Relaxed structures: MgCl2 on SnS

In the stack, the two sheets are strained by up to about 3% to share a cell.

The stack (Cl24Mg12S16Sn16), relaxed in r2SCAN+rVV10:
68
Lattice="9.5673 0 0 -2.8543 14.3277 0 0 0 23.1476" pbc="T T F"
Sn 3.009 0.818 6.986
Sn 8.628 2.602 6.994
Sn 4.681 4.4 7.008
Sn 0.734 6.2 7.003
Sn 6.363 7.993 7.001
Sn 2.418 9.779 7.008
Sn -1.523 11.567 7.01
Sn 4.106 13.355 6.997
S 9.386 0.07 7.413
S 5.433 1.862 7.405
S 1.486 3.656 7.374
S 7.113 5.448 7.361
S 3.168 7.238 7.388
S -0.777 9.029 7.417
S 4.845 10.82 7.413
S 0.903 12.609 7.4
S 2.629 0.964 9.522
S 8.243 2.759 9.533
S 0.35 6.341 9.548
S 5.972 8.134 9.546
S 3.725 13.5 9.534
S 4.301 4.553 9.553
S 2.026 9.932 9.553
S -1.898 11.719 9.555
Sn 5.818 1.704 9.938
Sn 1.864 3.501 9.906
Sn 7.471 5.304 9.897
Sn 3.533 7.101 9.928
Sn 1.285 12.477 9.941
Sn -0.401 8.885 9.957
Sn 5.238 10.678 9.95
Sn -2.651 14.262 9.951
Cl 2.352 0.568 13.4
Cl 8.498 1.775 13.408
Cl 5.069 2.972 13.409
Cl 1.638 4.16 13.444
Cl 4.378 6.518 13.415
Cl 0.929 7.725 13.407
Cl 7.064 8.93 13.41
Cl 3.63 10.11 13.391
Cl 0.204 11.302 13.413
Cl 6.361 12.51 13.411
Cl 2.928 13.699 13.381
Cl 7.8 5.346 13.452
Mg 0.302 0.179 14.798
Mg 6.439 1.357 14.758
Mg 3.03 2.556 14.773
Mg -0.412 3.759 14.81
Mg 5.751 4.927 14.804
Mg 2.319 6.14 14.78
Mg -1.123 7.346 14.804
Mg 5.012 8.523 14.762
Mg 1.6 9.719 14.771
Mg -1.841 10.923 14.801
Mg 4.297 12.1 14.754
Mg 0.887 13.302 14.767
Cl 4.403 0.961 16.136
Cl 2.977 8.13 16.142
Cl 5.673 10.518 16.141
Cl 2.262 11.712 16.136
Cl 4.959 14.093 16.134
Cl 0.979 2.159 16.155
Cl 7.108 3.337 16.16
Cl 3.692 4.544 16.158
Cl 0.268 5.754 16.166
Cl 6.393 6.942 16.154
Cl -0.449 9.328 16.154
Cl -1.161 12.912 16.151
